Relaxed surfaces of AlRh2Mg2 (I4/mmm)

Miller indices refer to the conventional cell with roughly a = 3.1 Å, c = 16.4 Å. A slab's termination, or an adsorbate's site, needn't be the most stable one. Unless it was free, the lattice is the bulk crystal's, which may come from another functional.

A (001) slab (1 Al, 2 Mg and 2 Rh atoms), relaxed in RPBE:
5
Lattice="3.0823 0 0 0 3.0823 0 0 0 20.4741" pbc="T T F"
Mg 0 0 7.215
Rh 1.541 1.541 8.767
Al 0 0 10.237
Rh 1.541 1.541 11.707
Mg 0 0 13.259

A (001) slab with CO added as an adsorbate (4 Al, 1 C, 8 Mg, 1 O and 8 Rh atoms), relaxed in RPBE with the first 12 atoms held:
22
Lattice="6.1646 0 0 0 6.1646 0 0 0 20.4741" pbc="T T F"
Mg 0 0 5.965
Mg 3.082 0 5.965
Mg 0 3.082 5.965
Mg 3.082 3.082 5.965
Rh 1.541 1.541 7.517
Rh 4.623 1.541 7.517
Rh 1.541 4.623 7.517
Rh 4.623 4.623 7.517
Al 0 0 8.987
Al 3.082 0 8.987
Al 0 3.082 8.987
Al 3.082 3.082 8.987
Rh 1.535 1.548 10.451
Rh 4.63 1.548 10.452
Rh 1.534 4.617 10.451
Rh 4.63 4.617 10.452
Mg 0.001 0.001 12.01
Mg 3.082 0 11.996
Mg 3.081 3.083 12.01
Mg 0.001 3.081 12.092
C 0.003 3.063 14.374
O 0.003 3.052 15.529

A (001) slab with CO added as an adsorbate (4 Al, 1 C, 8 Mg, 1 O and 8 Rh atoms), relaxed in RPBE with the first 12 atoms held:
22
Lattice="6.1646 0 0 0 6.1646 0 0 0 20.4741" pbc="T T F"
Mg 0 0 5.965
Mg 3.082 0 5.965
Mg 0 3.082 5.965
Mg 3.082 3.082 5.965
Rh 1.541 1.541 7.517
Rh 4.623 1.541 7.517
Rh 1.541 4.623 7.517
Rh 4.623 4.623 7.517
Al 0 0 8.987
Al 3.082 0 8.987
Al 0 3.082 8.987
Al 3.082 3.082 8.987
Rh 1.537 4.623 10.436
Rh 4.628 4.623 10.435
Rh 1.53 1.541 10.471
Rh 4.634 1.541 10.471
Mg 3.082 3.094 12.002
Mg 3.082 6.153 12.002
Mg 0 3.115 12.069
Mg 0 6.132 12.069
C 6.108 4.623 14.306
O 6.035 4.623 15.461
